Relaxed structures from a DFT study of atomic N adsorbed on Rh(211)

They can include metastable forms and reference structures, such as a clean host or a free molecule. Learned potentials proposed many of the starting structures, and made any amorphous part.

A slab (NRh72), relaxed in rev-vdW-DF2 with the first 36 atoms held:
73
Lattice="10.4379 0 0 -2.0876 10.227 0 0 0 22.5" pbc="T T F"
Rh 9.394 0.852 6
Rh 7.307 2.557 6
Rh 5.219 4.261 6
Rh 3.131 5.966 6
Rh 1.044 7.67 6
Rh -1.044 9.375 6
Rh 3.479 0 6.778
Rh 1.392 1.704 6.778
Rh -0.696 3.409 6.778
Rh 7.654 5.114 6.778
Rh 5.567 6.818 6.778
Rh 3.479 8.523 6.778
Rh 5.915 0.852 7.556
Rh 3.827 2.557 7.556
Rh 1.74 4.261 7.556
Rh -0.348 5.966 7.556
Rh 8.002 7.67 7.556
Rh 5.915 9.375 7.556
Rh 0 0 8.334
Rh 8.35 1.704 8.334
Rh 6.263 3.409 8.334
Rh 4.175 5.114 8.334
Rh 2.088 6.818 8.334
Rh 0 8.523 8.334
Rh 2.436 0.852 9.112
Rh 0.348 2.557 9.112
Rh 8.698 4.261 9.112
Rh 6.611 5.966 9.112
Rh 4.523 7.67 9.112
Rh 2.436 9.375 9.112
Rh 6.959 0 9.89
Rh 4.871 1.704 9.89
Rh 2.783 3.409 9.89
Rh 0.696 5.114 9.89
Rh -1.392 6.818 9.89
Rh 6.959 8.523 9.89
Rh 1.038 7.663 10.644
Rh 9.381 0.837 10.656
Rh 7.298 2.546 10.659
Rh 5.207 4.245 10.656
Rh 3.118 5.951 10.653
Rh -1.055 9.358 10.653
Rh 1.37 1.677 11.39
Rh 9.723 3.391 11.415
Rh 7.641 5.091 11.415
Rh 5.545 6.791 11.39
Rh 3.463 8.503 11.39
Rh 1.377 10.207 11.39
Rh 5.912 0.848 12.174
Rh 3.824 2.553 12.178
Rh 1.721 4.263 12.189
Rh -0.341 5.974 12.164
Rh 8.007 7.652 12.188
Rh 5.912 9.371 12.178
Rh 4.156 5.109 13.03
Rh 2.084 6.83 13.02
Rh 0.012 8.521 13.02
Rh 8.35 10.207 13.029
Rh 8.353 1.691 13.053
Rh 6.249 3.409 13.053
Rh 2.437 0.831 13.691
Rh 0.366 2.494 13.683
Rh 6.546 5.971 13.682
Rh 4.502 7.667 13.691
Rh 2.43 9.368 13.695
Rh 8.648 4.199 13.75
Rh 4.842 1.661 14.415
Rh 2.761 3.339 14.424
Rh 6.894 8.487 14.425
Rh 4.834 10.19 14.415
Rh 0.793 5.095 14.495
Rh 9.008 6.908 14.494
N -0.963 5.212 15.143

A slab (NRh72), relaxed in rev-vdW-DF2 with the first 36 atoms held:
73
Lattice="10.4379 0 0 -2.0876 10.227 0 0 0 22.5" pbc="T T F"
Rh 9.394 0.852 6
Rh 7.307 2.557 6
Rh 5.219 4.261 6
Rh 3.131 5.966 6
Rh 1.044 7.67 6
Rh -1.044 9.375 6
Rh 3.479 0 6.778
Rh 1.392 1.704 6.778
Rh -0.696 3.409 6.778
Rh 7.654 5.114 6.778
Rh 5.567 6.818 6.778
Rh 3.479 8.523 6.778
Rh 5.915 0.852 7.556
Rh 3.827 2.557 7.556
Rh 1.74 4.261 7.556
Rh -0.348 5.966 7.556
Rh 8.002 7.67 7.556
Rh 5.915 9.375 7.556
Rh 0 0 8.334
Rh 8.35 1.704 8.334
Rh 6.263 3.409 8.334
Rh 4.175 5.114 8.334
Rh 2.088 6.818 8.334
Rh 0 8.523 8.334
Rh 2.436 0.852 9.112
Rh 0.348 2.557 9.112
Rh 8.698 4.261 9.112
Rh 6.611 5.966 9.112
Rh 4.523 7.67 9.112
Rh 2.436 9.375 9.112
Rh 6.959 0 9.89
Rh 4.871 1.704 9.89
Rh 2.783 3.409 9.89
Rh 0.696 5.114 9.89
Rh -1.392 6.818 9.89
Rh 6.959 8.523 9.89
Rh 7.292 2.545 10.644
Rh 5.211 4.253 10.646
Rh 3.125 5.957 10.646
Rh 1.035 7.654 10.644
Rh 9.386 0.839 10.665
Rh -1.055 9.364 10.666
Rh 1.381 1.691 11.374
Rh 9.73 3.373 11.41
Rh 7.635 5.085 11.396
Rh 5.546 6.793 11.386
Rh 3.455 8.497 11.396
Rh 1.358 10.208 11.41
Rh 5.908 0.847 12.17
Rh 3.817 2.557 12.176
Rh 1.742 4.251 12.176
Rh -0.352 5.958 12.17
Rh 7.996 7.667 12.183
Rh 5.913 9.368 12.183
Rh 8.297 1.714 13.008
Rh 6.252 3.412 13.035
Rh 4.177 5.116 13.028
Rh 2.092 6.808 13.035
Rh 0.02 8.472 13.008
Rh 8.325 10.196 13.085
Rh 8.676 4.257 13.704
Rh 6.593 5.948 13.688
Rh 4.509 7.65 13.688
Rh 2.435 9.352 13.704
Rh 2.5 0.839 13.796
Rh 0.322 2.618 13.795
Rh 4.872 1.668 14.419
Rh 2.82 3.454 14.429
Rh 0.66 5.107 14.42
Rh 9.001 6.776 14.415
Rh 6.885 8.432 14.438
Rh 4.839 10.175 14.415
N 0.766 0.938 14.542

A slab (NRh72), relaxed in rev-vdW-DF2 with the first 36 atoms held:
73
Lattice="10.4379 0 0 -2.0876 10.227 0 0 0 22.5" pbc="T T F"
Rh 9.394 0.852 6
Rh 7.307 2.557 6
Rh 5.219 4.261 6
Rh 3.131 5.966 6
Rh 1.044 7.67 6
Rh -1.044 9.375 6
Rh 3.479 0 6.778
Rh 1.392 1.704 6.778
Rh -0.696 3.409 6.778
Rh 7.654 5.114 6.778
Rh 5.567 6.818 6.778
Rh 3.479 8.523 6.778
Rh 5.915 0.852 7.556
Rh 3.827 2.557 7.556
Rh 1.74 4.261 7.556
Rh -0.348 5.966 7.556
Rh 8.002 7.67 7.556
Rh 5.915 9.375 7.556
Rh 0 0 8.334
Rh 8.35 1.704 8.334
Rh 6.263 3.409 8.334
Rh 4.175 5.114 8.334
Rh 2.088 6.818 8.334
Rh 0 8.523 8.334
Rh 2.436 0.852 9.112
Rh 0.348 2.557 9.112
Rh 8.698 4.261 9.112
Rh 6.611 5.966 9.112
Rh 4.523 7.67 9.112
Rh 2.436 9.375 9.112
Rh 6.959 0 9.89
Rh 4.871 1.704 9.89
Rh 2.783 3.409 9.89
Rh 0.696 5.114 9.89
Rh -1.392 6.818 9.89
Rh 6.959 8.523 9.89
Rh 1.035 7.659 10.643
Rh 9.384 0.836 10.655
Rh 7.29 2.537 10.655
Rh 5.205 4.248 10.655
Rh 3.113 5.957 10.666
Rh -1.049 9.355 10.666
Rh 1.371 1.679 11.393
Rh 9.719 3.38 11.399
Rh 7.631 5.085 11.399
Rh 5.546 6.793 11.393
Rh 3.457 8.497 11.404
Rh 1.371 10.2 11.404
Rh -0.369 5.94 12.129
Rh 5.916 0.853 12.176
Rh 3.824 2.559 12.178
Rh 1.734 4.25 12.173
Rh 7.992 7.662 12.173
Rh 5.918 9.372 12.178
Rh 8.357 1.702 13.038
Rh 6.259 3.415 13.038
Rh 4.157 5.121 13.033
Rh -2.076 10.211 13.033
Rh 2.095 6.852 13.105
Rh 0.032 8.537 13.105
Rh 2.428 0.871 13.702
Rh 0.327 2.54 13.686
Rh 8.668 4.224 13.691
Rh 6.599 5.942 13.686
Rh 4.543 7.667 13.702
Rh 2.479 9.428 13.715
Rh 4.843 1.699 14.418
Rh 2.728 3.375 14.414
Rh 6.936 8.462 14.414
Rh 4.871 10.199 14.418
Rh 0.694 5.085 14.453
Rh 9.018 6.811 14.453
N 0.54 7.053 14.47
